Relaxed structures: amorphous In54Si20Al16Ga10 oxide

A learned potential made each cell by melting and quenching, and DFT then relaxed it at 0 K.

A cell of the glass, with its volume free (Al6Ga4In20O61Si8), relaxed in r2SCAN+rVV10:
99
Lattice="10.8866 0 0 0 10.8866 0 0 0 10.8866" pbc="T T T"
O 0.198 7.703 0.039
In 9.711 4.01 0.149
O 7.635 4.704 0.052
O 10.073 10.35 0.179
O 7.599 8.696 0.51
O 4.504 8.845 0.489
O 3.547 0.477 0.614
In 2.599 7.891 0.6
Si 4.907 10.427 0.628
O 6.336 2.039 0.937
Si 10.804 9.097 0.878
O 1.494 9.559 1
Ga 10.026 1.119 1.076
O 1.141 1.562 1.234
Si 2.886 4.752 1.358
O 4.185 3.771 1.554
Si 7.642 5.259 1.586
O 9.262 5.598 1.64
O 3.468 6.279 1.644
O 6.518 6.43 1.758
Ga 2.193 0.119 2.14
O 10.059 2.938 2.076
O 8.606 0.729 2.192
O 1.618 4.327 2.235
O 9.98 8.676 2.234
In 7.998 9.633 2.287
O 5.383 10.556 2.251
Al 0.878 2.795 2.579
O 7.137 4.116 2.576
In 5.121 2.036 2.66
In 10.233 6.697 3.042
O 1.329 7.32 3.126
O 3.058 9.529 3.06
O 3.11 1.603 3.162
In 4.958 6.333 3.214
O 0.71 0.051 3.28
In 8.22 2.517 3.264
Si 4.606 9.66 3.524
O 5.388 8.272 3.592
O 8.475 6.804 4.083
O 6.511 1.774 4.182
O 0.842 2.661 4.324
O 7.885 9.896 4.298
O 3.217 5.642 4.411
Si 1.844 6.513 4.476
In 1.206 9.445 4.518
O 5.919 5.262 4.67
O 8.684 4.078 4.762
O 0.471 5.687 4.848
Ga 2.417 1.833 4.876
O 4.652 10.541 4.855
Al 7.631 5.506 5.017
In 6.53 0.053 5.529
In 10.537 3.866 5.512
O 2.167 7.774 5.483
In 8.477 8.345 5.533
O 1.961 0.326 5.888
O 3.466 2.936 5.908
O 10.467 8.881 5.852
In 4.418 4.918 6.094
O 7.571 6.538 6.486
O 6.94 9.168 6.757
O 4.703 6.911 6.946
O 6.021 1.284 7.149
O 8.412 2.655 7.22
O 0.265 3.064 7.229
O 5.799 3.823 7.262
Al 6.322 7.537 7.276
Si 1.623 0.087 7.463
In 2.756 7.487 7.521
Si 6.872 2.645 7.645
Al 0.035 8.861 7.558
In 4.182 2.186 7.684
O 1.819 9.378 7.729
O 0.025 0.058 7.81
O 2.803 5.126 7.781
O 0.67 7.115 7.974
O 2.558 0.999 8.423
In 9.805 1.717 8.519
In 0.959 4.454 8.558
O 9.59 8.429 8.678
O 8.173 0.425 9.031
O 6.576 7.83 8.974
O 6.698 2.574 9.27
Al 10.494 7.069 9.391
In 7.859 9.389 9.377
Ga 3.571 5.445 9.463
O 3.912 3.058 9.553
O 10.25 5.354 9.553
O 3.083 7.262 9.587
O 0.474 2.805 9.825
O 5.222 5.579 10.122
Al 7.265 1.296 10.382
In 2.347 1.953 10.389
O 6.054 10.788 10.448
O 8.992 2.062 10.648
O 2.311 4.795 10.702
In 5.701 3.7 10.752
In 5.98 7.388 10.861

A cell of the glass, with its volume free (Al6Ga4In22O64Si8), relaxed in r2SCAN+rVV10:
104
Lattice="10.8807 0 0 0 10.8807 0 0 0 10.8807" pbc="T T T"
In 1.096 10.712 0.315
In 3.415 8.574 0.361
Ga 5.638 4.462 0.451
O 10.244 6.421 0.657
Ga 6.613 9.375 0.663
O 3.94 3.718 0.784
In 9.05 1.367 0.857
Si 0.71 7.222 1.068
O 7.856 8.062 1.269
O 2.943 10.405 1.25
In 3.926 1.341 1.444
O 0.352 8.786 1.387
O 9.439 3.331 1.606
O 0.094 0.726 1.899
O 4.5 7.576 1.856
In 2.287 4.262 2.004
O 6.58 4.886 1.957
O 5.675 2.002 2.317
O 1.472 6.419 2.263
O 5.741 9.806 2.368
O 8.275 0.166 2.479
O 2.329 2.166 2.493
In 7.59 6.529 2.688
In 9.98 9.844 2.848
Si 9.826 3.888 3.073
Si 5.118 8.416 3.067
O 0.545 4.079 3.24
O 9.325 5.487 3.282
Al 1.212 1.096 3.467
In 5.794 3.806 3.532
O 3.903 4.825 3.503
In 6.493 0.557 3.573
O 6.366 7.717 3.887
O 2.078 10.462 3.862
In 0.443 6.264 4.047
O 9.927 7.999 3.968
O 4.068 8.783 4.241
O 10.536 0.307 4.291
O 9.056 3.228 4.349
O 4.454 0.463 4.705
O 7.03 5.201 4.736
Si 3.338 10.153 4.769
O 6.328 2.44 4.956
Si 3.445 5.359 4.976
O 2.251 6.469 4.963
O 1.458 1.782 5.221
Ga 8.806 5.027 5.33
Si 9.656 8.1 5.603
O 6.973 0.187 5.68
O 10.661 5.237 5.729
O 4.496 6.333 5.776
O 3.124 4.081 5.859
O 8.871 9.47 5.88
Ga 0.227 0.522 5.969
In 6.467 6.803 6.011
O 8.618 6.892 6.005
In 8.116 2.213 6.051
O 0.211 8.179 6.28
Al 2.155 2.804 6.437
O 3.047 9.738 6.35
In 5.152 1.374 6.454
In 3.058 7.69 6.557
Si 7.571 9.951 6.689
O 9.764 1.43 6.841
O 6.537 8.711 7.002
O 8.845 4.128 7.097
Al 10.638 4.587 7.352
O 3.366 1.953 7.454
O 0.903 3.258 7.6
O 0.871 10.809 7.611
O 6.65 2.276 7.702
O 6.052 5.48 7.853
O 1.885 7.116 8.096
O 5.121 10.661 8.133
O 7.981 10.677 8.063
In 0.633 8.756 8.267
O 4.579 7.574 8.376
In 2.985 0.19 8.565
In 10.67 1.579 8.711
In 7.438 4.039 8.704
Al 5.696 8.977 8.712
O 0.034 5.46 8.845
O 3.407 5.133 8.913
Si 4.855 6.01 8.856
O 9.749 8.581 9.248
Al 1.731 5.892 9.393
In 6.124 1.206 9.511
Al 8.631 9.979 9.531
O 7.28 8.677 9.613
O 2.115 9.538 9.658
O 1.564 1.523 9.85
O 9.298 2.675 9.847
In 2.945 3.142 9.799
O 8.276 5.253 10.128
O 10.004 0.08 10.222
O 4.14 1.39 10.163
O 6.387 3.154 10.277
In 8.624 7.195 10.309
O 5.403 6.017 10.369
O 5.109 9.365 10.419
O 7.455 0.085 10.744
O 1.468 4.446 10.749
In 10.161 4.42 10.663
O 1.84 7.14 10.746

A cell of the glass, with its volume free (Al7Ga4In21O62Si7), relaxed in r2SCAN+rVV10:
101
Lattice="10.8289 0 0 0 10.8289 0 0 0 10.8289" pbc="T T T"
In 2.65 4.629 0.222
O 9.162 6.25 0.231
O 2.341 8.315 0.151
O 8.051 8.784 0.164
O 1.838 1.413 0.295
In 1.398 10.164 0.303
O 6.598 0.249 0.599
O 5.929 6.021 0.59
O 4.097 3.293 0.915
Si 10.497 5.58 0.91
Si 3.751 8.621 0.899
O 9.035 1.471 1.009
O 10.408 3.931 0.999
In 5.966 4.108 1.381
O 3.492 10.168 1.432
In 7.523 7.04 1.493
In 9.015 10.099 1.65
In 3.223 1.621 1.793
O 0.26 10.513 2.116
Al 6.385 0.754 2.249
In 8.885 3.188 2.32
O 2.31 4.959 2.251
O 7.762 4.96 2.322
O 3.861 7.808 2.296
O 10.628 6.017 2.462
O 6.913 2.432 2.573
O 8.897 8.189 2.777
O 4.79 1.057 3.027
O 1.457 1.969 3.079
O 7.603 10.657 3.169
O 6.364 7.098 3.35
O 5.318 4.668 3.403
In 3.707 6.015 3.412
Si 0.88 0.471 3.461
In 0.975 4.229 3.693
Al 9.981 6.958 3.82
In 3.684 9.382 3.758
Al 7.018 5.507 3.906
O 9.918 3.338 4.083
O 2.051 10.443 4.122
In 5.593 2.662 4.299
O 10.465 0.383 4.537
In 7.244 8.661 4.462
O 8.555 6.231 4.591
O 0.092 8.217 4.622
O 2.792 4.57 4.816
O 3.118 7.455 4.886
O 5.269 9.307 4.991
In 8.414 0.893 5.051
O 7.109 4.144 5.135
O 0.221 5.705 5.131
O 6.458 1.159 5.446
Al 10.348 9.629 5.441
O 8.613 9.718 5.632
In 9.251 4.581 5.784
O 4.663 3.1 6.078
Si 3.574 4.29 6.187
In 1.331 7.361 6.185
O 6.71 7.43 6.225
In 4.685 7.77 6.404
O 8.965 2.24 6.519
O 4.646 5.514 6.559
Ga 6.245 4.347 6.814
O 0.474 9.478 6.869
O 3.523 0.739 6.978
In 5.688 0.897 7.349
O 2.512 3.821 7.313
O 7.752 5.336 7.411
O 10.467 3.943 7.519
O 2.943 8.171 7.526
Si 7.428 6.934 7.598
Si 9.906 2.404 7.801
Ga 3.348 9.938 7.824
O 0.373 1.396 7.928
O 6.519 2.875 7.919
O 8.78 7.739 7.888
O 5.194 9.692 8.008
O 1.225 6.274 8.06
Al 1.148 4.558 8.156
In 2.568 1.88 8.522
Ga 0.369 10.275 8.496
O 7.307 0.355 8.838
O 6.327 7.19 8.797
O 2.177 10.597 9.099
O 4.539 1.983 9.245
O 5.196 4.676 9.22
O 9.217 2.418 9.285
Si 5.662 3.158 9.298
O 0.51 8.464 9.4
O 1.472 3.532 9.599
Al 1.795 7.178 9.589
In 9.469 7.842 9.756
In 6.376 9.579 9.79
O 3.351 6.259 9.91
Al 5.147 6.374 9.879
O 10.387 10.737 10.164
Ga 7.797 1.421 10.285
O 6.725 2.963 10.544
In 10.786 2.128 10.678
O 0.881 5.993 10.743
O 4.971 8.344 10.711

A cell of the glass, with its volume free (Al6Ga3In21O61Si8), relaxed in r2SCAN+rVV10:
99
Lattice="10.8093 0 0 0 10.8093 0 0 0 10.8093" pbc="T T T"
Al 3.037 3.264 0.307
O 8.438 8.413 0.281
O 1.574 2.323 0.416
Si 1.13 6.415 0.442
O 5.196 8.172 0.586
O 10.538 10.329 0.689
Si 4.053 0.48 0.844
In 5.25 6.028 0.854
O 2.495 7.169 0.947
Al 10.051 8.633 0.945
In 6.926 9.723 0.882
O 4.253 2.091 0.964
O 2.575 10.792 1.329
O 9.755 2.46 1.516
O 3.522 4.495 1.456
In 8.019 3.597 1.833
O 0.588 5.667 1.814
O 5.188 10.608 1.765
Al 9.883 0.731 1.863
O 6.268 4.728 2.043
O 8.303 0.032 2.054
O 9.955 8.128 2.643
In 4.915 3.206 2.707
O 6.872 8.551 2.75
In 2.66 5.818 2.831
In 4.822 8.757 2.787
O 6.806 2.27 2.899
O 4.528 6.743 3.026
O 9.129 4.845 3.221
O 10.754 0.259 3.311
In 1.928 0.542 3.3
Ga 10.396 6.44 3.255
In 8.457 9.525 3.649
O 2.939 9.37 3.773
O 3.742 1.554 3.869
O 4.013 4.447 4.177
Si 7.295 1.645 4.32
O 1.146 6.077 4.307
O 1.111 2.498 4.409
O 6.795 0.104 4.485
O 8.861 1.881 4.539
Si 8.734 5.041 4.798
O 9.295 6.587 4.946
In 5.208 6.033 5.034
Al 10.356 2.505 5.17
In 2.862 3.069 5.285
O 7.196 5.004 5.266
Si 2.837 8.819 5.326
O 6.304 2.393 5.402
In 4.967 0.625 5.457
O 3.26 7.226 5.453
O 6.074 7.894 5.588
O 8.988 9.473 5.644
O 9.753 4.138 5.747
Al 1.899 6.182 5.896
O 1.399 8.98 6.007
O 4.053 9.637 6.034
In 8.07 7.657 6.236
O 2.64 4.719 6.474
O 3.913 1.957 6.635
O 10.627 1.486 6.66
Ga 9.406 0.017 6.821
Al 5.396 8.843 7.035
In 6.452 3.552 7.067
O 5.291 5.294 7.163
O 8.081 1.077 7.434
O 5.858 10.534 7.391
O 1.176 6.44 7.514
In 10.116 5.203 7.824
O 9.463 7.208 7.799
In 0.683 8.451 7.905
O 0.683 3.616 8.027
O 6.843 7.984 7.988
Si 0.46 2.006 8.121
O 8.052 4.374 8.081
O 4.352 7.983 8.148
O 10.001 9.849 8.279
Si 6.847 0.626 8.364
O 1.804 1.123 8.406
In 2.698 5.001 8.536
In 3.906 1.514 8.606
O 6.004 2.021 8.57
Ga 5.561 6.515 8.563
In 8.461 8.658 9.115
O 10.357 1.718 9.424
O 3.524 3.36 9.448
O 1.864 9.238 9.409
O 7.232 10.499 9.646
Si 7.916 4.649 9.709
O 4.128 6.093 9.781
O 6.812 5.861 9.9
O 9.522 5.018 9.968
O 4.109 0.035 10.082
In 3.558 8.315 10.091
In 1.242 0.252 10.321
O 1.405 5.132 10.262
O 7.602 3.398 10.636
In 10.689 3.406 10.716
O 0.099 7.518 10.697

A cell of the glass, with its volume free (Al6Ga4In20O61Si8), relaxed in r2SCAN+rVV10:
99
Lattice="11.0043 0 0 0 11.0043 0 0 0 11.0043" pbc="T T T"
In 4.691 1.2 0.043
O 3.6 7.539 0.178
O 7.407 9.444 0.267
O 4.869 3.273 0.801
O 8.077 3.116 0.904
O 1.265 6.078 1.02
In 8.21 6.893 1.306
Al 6.104 9.89 1.36
In 0.234 4.171 1.464
O 9.614 8.469 1.453
O 9.614 5.403 1.64
O 1.278 9.914 1.632
In 0.51 7.898 1.733
O 4.854 0.114 1.79
Si 4.047 7.417 1.77
O 7.08 5.317 2.027
O 5.408 8.277 2.043
Al 8.483 4.144 2.315
O 4.011 5.904 2.346
In 5.429 4.266 2.534
O 1.791 1.388 2.563
O 9.966 3.083 2.699
O 2.781 8.021 2.713
O 7.118 10.196 2.874
Si 1.003 11 2.877
O 10.455 0.244 3.048
O 1.549 4.273 3.088
O 6.387 2.486 3.257
O 8.23 7.401 3.501
In 4.946 1.038 3.598
O 0.068 7.044 3.731
In 2.178 6.13 3.819
Ga 1.896 2.643 3.879
In 8.777 10.722 4.003
In 6.519 8.6 4.056
Ga 3.112 9.27 4.196
O 1.711 10.348 4.202
O 3.684 2.67 4.298
O 8.178 4.145 4.259
Si 9.622 7.514 4.404
O 4.782 10.046 4.488
O 5.503 4.732 4.612
In 9.936 2.982 4.716
Al 7.118 2.571 4.888
O 9.809 9.072 4.909
O 8.529 1.485 5.015
O 3.198 7.805 5.312
O 0.847 2.381 5.413
Al 4.105 4.04 5.353
O 2.697 5.107 5.501
O 5.81 7.289 5.544
O 5.799 1.295 5.553
In 7.205 5.586 5.574
O 7.347 9.731 5.744
O 9.06 6.792 5.798
Si 4.479 7.834 6.345
Al 5.841 10.591 6.257
O 7.117 3.436 6.521
O 10.009 3.614 6.836
In 9.092 8.764 6.921
O 4.709 9.326 6.97
Al 0.508 2.759 7.115
O 4.362 3.868 7.054
In 5.631 2.342 7.611
In 2.872 5.323 7.638
O 0.02 8.316 7.622
O 4.102 6.971 7.676
O 6.108 0.36 7.849
O 1.635 3.756 7.944
O 7.519 5.888 7.886
In 8.44 4.009 8.047
O 0.356 1.59 8.447
O 8.753 9.786 8.666
O 6.338 8.127 8.817
Si 1.012 8.177 8.834
O 1.669 6.672 8.987
O 2.293 9.251 8.958
In 4.292 8.566 9.201
O 4.467 2.517 9.347
Si 6.983 6.686 9.258
O 6.91 3.436 9.449
In 6.832 10.239 9.385
O 9.063 2.293 9.569
In 2.341 2.808 9.619
Si 10.588 1.744 9.874
O 3.254 4.745 9.93
O 5.788 5.875 10.014
Ga 5.128 4.181 10.205
O 8.281 6.942 10.209
O 0.369 8.53 10.335
O 4.964 10.066 10.48
O 10.56 0.288 10.592
O 2.642 1.065 10.621
O 6.861 1.082 10.622
Si 7.696 2.453 10.556
Ga 2.412 6.187 10.644
In 9.389 9.325 10.6
In 1.526 10.423 10.64
O 0.405 2.941 10.693

A cell of the glass, with its volume free (Al6Ga4In20O59Si7), relaxed in r2SCAN+rVV10:
96
Lattice="10.5655 0 0 0 10.5655 0 0 0 10.5655" pbc="T T T"
O 4.267 1.383 0.047
In 0.144 1.568 0.105
O 0.677 8.282 0.068
Al 2.18 4.197 0.186
O 9.469 10.328 0.183
O 10.331 5.918 0.255
O 8.114 7.519 0.358
O 6.183 9.438 0.536
O 3.948 4.447 0.606
O 1.686 0.347 0.698
Al 4.785 2.895 0.885
Si 5.059 8.37 0.917
O 3.6 9.049 0.945
O 9.659 2.966 1.12
Si 0.507 7.105 1.143
In 7.773 3.393 1.185
O 6.918 5.459 1.377
O 7.188 1.137 1.541
O 1.594 3.605 1.715
O 1.902 6.525 1.717
In 8.359 9.941 1.818
In 3.165 0.252 2.12
In 4.86 5.551 2.241
O 3.719 2.317 2.343
O 5.931 3.22 2.328
O 10.127 7.587 2.394
O 5.211 7.662 2.39
In 8.22 6.713 2.525
Al 6.164 1.511 2.933
Si 2.552 3.297 2.962
O 5.168 0.067 3.171
O 7.544 8.56 3.2
O 9.714 0.015 3.306
Al 1.728 5.981 3.373
O 3.132 4.818 3.451
O 8.332 4.765 3.721
O 0.363 4.994 3.715
Ga 5.866 9.052 3.891
O 2.197 10.416 3.891
In 0.513 9.145 4.081
O 5.597 5.569 4.21
O 7.19 1.828 4.327
O 2.089 2.611 4.317
O 1.616 7.338 4.414
Si 9.712 4.647 4.656
In 9.28 1.274 4.836
In 6.703 3.865 4.852
O 4.681 8.005 4.978
Al 2.33 1.126 5.257
O 4.932 2.9 5.37
O 9.816 3.21 5.423
Si 5.422 6.618 5.45
O 9.664 8.458 5.516
O 6.625 9.684 5.593
O 0.611 0.724 5.777
O 9.511 5.714 5.87
O 6.956 6.882 5.871
O 3.856 0.328 5.988
In 3.397 4.079 6.134
In 5.914 1.069 6.151
Ga 7.968 8.508 6.22
In 0.628 6.938 6.282
O 1.64 8.768 6.481
O 8.197 1.106 6.605
O 1.621 5.039 6.638
O 4.444 6.014 6.587
In 3.66 8.95 6.602
O 2.325 2.345 6.842
O 7.127 3.956 6.918
Ga 0.878 10.227 7.23
In 0.479 3.298 7.378
In 8.152 5.728 7.495
O 9.812 9.971 7.94
Si 8.827 0.737 8.044
O 8.031 7.809 7.975
O 5.443 1.704 8.111
O 4.191 4.077 8.346
O 2.197 0.11 8.432
Ga 6.031 3.611 8.433
O 0.128 7.181 8.38
O 9.95 4.726 8.522
O 3.584 8.146 8.532
O 9.843 1.9 8.575
In 3.319 1.905 8.674
In 3.96 6.123 8.775
O 7.629 0.096 8.883
O 6.708 5.404 9.027
Si 0.318 5.84 9.262
In 9.241 8.63 9.503
O 1.681 2.899 9.638
O 1.93 5.549 9.573
In 2.292 9.318 9.951
In 6.205 0.739 10.107
O 6.285 3.012 10.267
Al 6.856 6.424 10.413
O 5.155 7.026 10.496
